Relaxed structures: TaTi2O6

The Ti and Ta atoms of TaTi2O6 were arranged in different patterns on the sites that they share. All patterns used one cell of 18 atoms with 6 of these sites, and the atoms and the lattice relaxed.

TaTi2O6 (P-31m), P-31m order with 67% unlike pairs, spin-polarized, relaxed in r2SCAN (VASP):
{"group": "P-31m", "cell": {"a": 4.99, "c": 4.462}, "sites": [["O", "6k", 0, 0.3287, 0.2422], ["Ta", "1b", 0, 0, 0.5], ["Ti", "2c", "1/3", "2/3", 0]]}

TaTi2O6 (P-31m), P-31m order with 67% unlike pairs, spin-polarized, relaxed in PBEsol (VASP) (doubtful):
{"group": "P-31m", "cell": {"a": 4.968, "c": 4.451}, "sites": [["O", "6k", 0, 0.3295, 0.2417], ["Ta", "1b", 0, 0, 0.5], ["Ti", "2c", "1/3", "2/3", 0]]}

TaTi2O6 (P-31c), spin-polarized, relaxed in PBEsol (VASP):
{"group": "P-31c", "cell": {"a": 5.027, "c": 8.762}, "sites": [["O", "12i", 0.0014, 0.3317, 0.8717], ["Ta", "2c", "1/3", "2/3", 0.25], ["Ti", "2b", 0, 0, 0], ["Ti", "2d", "1/3", "2/3", 0.75]]}

TaTi2O6 (P312), spin-polarized, relaxed in PBEsol (VASP):
{"group": "P312", "cell": {"a": 5.027, "c": 4.383}, "sites": [["O", "6l", 0.0019, 0.3363, 0.2435], ["Ta", "1a", 0, 0, 0], ["Ti", "1d", "1/3", "2/3", 0.5], ["Ti", "1e", "2/3", "1/3", 0]]}

TaTi2O6 (P-31m), P-31m order with 33% unlike pairs, spin-polarized, relaxed in r2SCAN (VASP):
{"group": "P-31m", "cell": {"a": 5.081, "c": 8.839}, "sites": [["O", "6k", 0, 0.3296, 0.1202], ["O", "6k", 0, 0.3388, 0.6209], ["Ta", "2d", "1/3", "2/3", 0.5], ["Ti", "2c", "1/3", "2/3", 0], ["Ti", "2e", 0, 0, 0.2226]]}

TaTi2O6 (P-31m), P-31m order with 33% unlike pairs, spin-polarized, relaxed in PBEsol (VASP) (doubtful):
{"group": "P-31m", "cell": {"a": 5.03, "c": 8.806}, "sites": [["O", "6k", 0, 0.3302, 0.1197], ["O", "6k", 0, 0.3311, 0.6233], ["Ta", "2d", "1/3", "2/3", 0.5], ["Ti", "2c", "1/3", "2/3", 0], ["Ti", "2e", 0, 0, 0.2275]]}
